Relaxed surfaces of Rb2PbS3 (C2/m)

Miller indices refer to the conventional cell with roughly a = 14.1 Å, b = 7.2 Å, c = 10.1 Å, beta = 125.7°. A slab's termination, or an adsorbate's site, needn't be the most stable one. Unless it was free, the lattice is the bulk crystal's, which may come from another functional.

A (010) slab (6 Pb, 12 Rb and 18 S atoms), relaxed in r2SCAN:
36
Lattice="10.0302 0 0 1.5478 11.6245 0 0 0 26.7538" pbc="T T F"
S 0 0 7.912
Pb 0.882 1.54 9.743
Pb 10.696 10.084 9.743
S 9.647 3.617 9.921
S 1.931 8.007 9.921
S 3.317 1.614 9.969
Rb 6.752 1.765 9.955
Rb 2.744 4.907 10.03
Rb 8.834 6.718 10.03
Rb 4.826 9.859 9.955
S 8.261 10.011 9.969
S 5.789 5.812 11.476
S 0 0 11.633
Rb 2.878 1 13.377
S 6.151 2.17 13.377
Rb 9.259 3.585 13.377
Pb 4.929 4.271 13.377
S 2.506 4.462 13.377
S 9.072 7.163 13.377
Pb 6.649 7.353 13.377
Rb 2.319 8.039 13.377
S 5.427 9.454 13.377
Rb 8.7 10.625 13.377
S 0 0 15.121
S 5.789 5.812 15.278
Rb 2.744 4.907 16.724
Rb 8.834 6.718 16.724
S 3.317 1.614 16.785
Rb 6.752 1.765 16.799
S 9.647 3.617 16.833
S 1.931 8.007 16.833
Rb 4.826 9.859 16.799
S 8.261 10.011 16.785
Pb 0.882 1.54 17.011
Pb 10.696 10.084 17.011
S 0 0 18.842

A (11-1) slab (4 Pb, 8 Rb and 12 S atoms), relaxed in r2SCAN with the first 10 atoms held:
24
Lattice="8.0236 0 0 0.4211 8.9289 0 0 0 25.9202" pbc="T T F"
S 8.123 4.008 10.566
Rb 2.844 2.426 11.325
S 4.472 5.546 11.597
S 5.57 0.383 11.862
Rb 0.562 6.976 12.191
Rb 6.899 2.854 13.729
S 1.47 0.517 14.058
S 2.989 4.284 14.323
Rb 4.617 7.404 14.595
S 7.361 5.822 15.355
Rb 2.29 5.472 8.344
S 4.627 3.079 8.4
S 6.027 6.963 8.487
Rb 7.209 1.059 8.987
Pb 5.947 4.664 9.661
S 2.385 8.47 9.731
Pb 4.625 7.862 10.46
Pb 2.836 1.968 15.46
S 5.076 1.36 16.189
Pb 1.514 5.166 16.259
Rb 8.275 8.771 16.934
S 1.434 2.867 17.433
S 2.834 6.751 17.521
Rb 5.171 4.358 17.577

A (20-1) slab (4 Pb, 8 Rb and 12 S atoms), relaxed in r2SCAN with the first 10 atoms held:
24
Lattice="7.1018 0 0 -3.5509 8.2033 0 0 0 30.1132" pbc="T T F"
S 0 7.03 12.235
Rb 0 3.88 13.619
S 3.551 4.491 13.746
Pb 0 7.627 14.593
S 1.675 1.125 15.057
S 5.427 1.125 15.057
Pb 3.551 2.827 15.521
S 0 5.963 16.368
Rb 3.551 6.574 16.494
S 3.551 3.424 17.878
Pb 0.343 1.165 8.394
S 1.85 7.686 8.68
S 3.691 6.75 9.111
Rb -0.368 5.439 9.407
S 0.194 2.414 10.607
Rb 3.719 2.055 11.194
Rb 3.476 7.678 12.221
Rb 0.075 2.776 17.892
Rb 3.382 0.195 18.919
S 3.357 8.04 19.507
Rb 3.919 5.015 20.706
S -0.14 3.704 21.002
S 1.701 2.767 21.433
Pb -0.343 1.086 21.719

A (10-1) slab (12 Pb, 24 Rb and 36 S atoms), relaxed in r2SCAN:
72
Lattice="11.727 0 0 0 14.2036 0 0 0 30.8136" pbc="T T F"
Pb 10.755 7.089 8.35
Pb 10.755 14.191 8.35
S 1.472 1.097 8.598
S 1.521 6.089 8.597
S 1.472 8.199 8.598
S 1.521 13.191 8.597
Rb 3.499 3.572 9.565
Rb 3.499 10.674 9.565
S 6.971 3.543 9.715
S 6.971 10.645 9.715
Rb 6.714 7.096 10.004
Rb 6.714 14.198 10.004
Rb 10.27 3.532 10.653
Rb 10.27 10.634 10.653
S 9.906 7.087 10.754
S 9.906 14.188 10.754
Rb 1.394 0.021 11.726
Rb 1.394 7.122 11.726
Pb 6.679 3.542 12.136
Pb 6.679 10.643 12.136
S 1.404 3.578 12.189
S 1.404 10.679 12.189
S 4.966 1.677 12.636
S 4.966 8.779 12.636
S 4.999 5.428 12.653
S 4.999 12.53 12.653
Pb 3.427 3.56 13.515
Pb 3.427 10.662 13.515
S 8.529 3.531 13.722
S 8.529 10.633 13.722
Rb 8.856 7.088 14.005
Rb 8.856 14.189 14.005
S 0.481 -0.001 14.88
S 0.481 7.1 14.88
Rb 11.593 3.547 15.189
Rb 11.593 10.649 15.189
Rb 4.012 0.003 15.625
Rb 4.012 7.105 15.625
S 3.397 3.552 15.934
S 3.397 10.654 15.934
Rb 6.749 3.565 16.809
Rb 6.749 10.667 16.809
S 7.076 0.02 17.092
S 7.076 7.122 17.092
Pb 0.451 7.092 17.299
Pb 0.451 14.194 17.299
S 10.639 1.874 18.178
S 10.606 5.225 18.16
S 10.639 8.976 18.178
S 10.606 12.326 18.16
S 2.473 7.075 18.624
S 2.473 14.177 18.624
Pb 8.925 0.009 18.678
Pb 8.925 7.111 18.678
Rb 2.484 3.53 19.088
Rb 2.484 10.632 19.088
S 5.699 3.566 20.06
S 5.699 10.668 20.06
Rb 5.335 0.018 20.161
Rb 5.335 7.12 20.161
Rb 8.891 3.557 20.81
Rb 8.891 10.659 20.81
S 8.634 0.008 21.099
S 8.634 7.11 21.099
Rb 0.379 7.08 21.249
Rb 0.379 14.182 21.249
S 2.406 2.454 22.215
S 2.357 4.563 22.217
S 2.406 9.555 22.215
S 2.357 11.665 22.217
Pb 4.849 3.563 22.464
Pb 4.849 10.665 22.464
